Relaxed point defects in Cr2Te3O9 (P-3c1)

Each is one defect in a periodic cell, named by the atoms that it adds and removes. Nearby atoms may have rearranged, and its site needn't be the most stable one. Unless it was free, the lattice is the bulk crystal's, which may come from another functional.

One Te vacancy (Cr16O72Te23, net moment 4 μB), relaxed in r2SCAN:
111
Lattice="-8.6467 0 0 4.3233 -7.4882 0 0 0 27.6039" pbc="T T T"
Te 1.465 -7.321 1.561
Te 1.244 -2.633 1.58
Te -2.894 -5.163 1.697
O -4.36 -0.7 2.202
O -0.3 -3.349 2.322
O -1.451 -0.837 2.319
O -5.977 -3.491 2.415
O -7.257 -0.927 2.414
O -4.427 -5.93 2.501
O -2.862 -3.469 2.506
O 1.511 -5.781 2.605
O -1.578 -5.991 2.654
Cr -0.082 -0.123 3.548
Cr -5.66 -0.209 3.592
Cr -1.55 -2.958 3.733
Cr 2.69 -4.788 3.784
O -4.643 -4.452 4.547
O -2.808 -1.844 4.499
O -0.238 -1.82 4.486
O -5.525 -1.87 4.569
O 2.834 -6.71 4.688
O -1.449 -4.138 4.711
O -0.032 -6.946 4.833
O 1.472 -3.973 4.821
O -7.235 -0.057 4.818
Te -7.147 -2.051 5.458
Te -2.862 -0.274 5.527
Te -1.425 -7.309 8.202
Te -5.663 -4.944 8.175
Te -1.343 -2.507 8.236
O 1.575 -5.911 8.866
O -4.251 -0.651 8.909
O -5.766 -3.298 9.004
O 0.182 -3.213 8.975
O -4.197 -5.766 9.147
O -1.473 -5.687 9.06
O -2.76 -3.31 9.097
O -7.155 -0.792 9.131
O -1.377 -0.757 9.084
Cr 1.403 -7.429 10.135
Cr -4.261 -7.44 10.196
Cr -7.082 -2.53 10.198
Cr -2.779 -4.847 10.267
O 0.075 -6.682 11.338
O -2.861 -6.584 11.319
O 2.911 -6.649 11.253
O 0.092 -1.61 11.272
O 1.553 -4.059 11.385
O -5.819 -1.665 11.446
O -2.82 -1.474 11.389
O -4.181 -4.199 11.499
O -1.484 -4.074 11.493
Te -1.365 -7.474 12.179
Te -5.703 -4.956 12.197
Te -1.434 -2.368 12.2
Te 1.464 -7.41 15.22
Te -2.834 -4.993 15.213
Te 1.414 -2.471 15.215
O -1.443 -5.915 15.985
O 1.571 -5.741 15.982
O -5.817 -3.346 16.013
O -2.787 -3.327 16.007
O -0.084 -3.214 15.976
O -4.32 -0.715 16.022
O -4.347 -5.795 16.131
O -7.176 -0.76 16.131
O -1.402 -0.828 16.128
Cr -4.31 -7.453 17.209
Cr -1.326 -7.454 17.214
Cr -5.801 -4.869 17.21
Cr -1.479 -2.551 17.206
O -2.856 -6.661 18.296
O 2.921 -6.591 18.293
O -0.028 -1.623 18.292
O -0.005 -6.706 18.423
O -1.491 -4.07 18.413
O 1.533 -4.1 18.414
O -2.752 -1.681 18.446
O -4.413 -4.202 18.45
O -5.769 -1.504 18.453
Te -2.911 -4.946 19.202
Te -7.166 -2.432 19.202
Te -2.855 -0.01 19.203
Te -1.477 -7.44 22.23
Te 2.83 -5.005 22.234
Te -1.41 -2.497 22.231
O 1.438 -5.938 22.988
O -1.579 -5.769 22.987
O -2.833 -3.371 23.017
O -5.863 -3.349 23.048
O 0.081 -3.241 23.006
O -4.333 -0.74 23.025
O -4.305 -5.821 23.14
O -1.477 -0.786 23.147
O -7.249 -0.855 23.155
Cr 1.314 -7.475 24.22
Cr 4.301 -7.477 24.226
Cr -2.85 -4.893 24.216
Cr 1.468 -2.573 24.24
O 2.846 -6.679 25.305
O -2.933 -6.61 25.307
O 0.011 -1.643 25.318
O -0.013 -6.723 25.416
O -1.544 -4.117 25.422
O 1.483 -4.093 25.448
O -4.239 -4.219 25.45
O -5.916 -1.702 25.493
O -2.897 -1.52 25.462
Te -5.731 -4.97 26.214
Te -1.507 -2.453 26.217
Te -5.799 -0.019 26.223
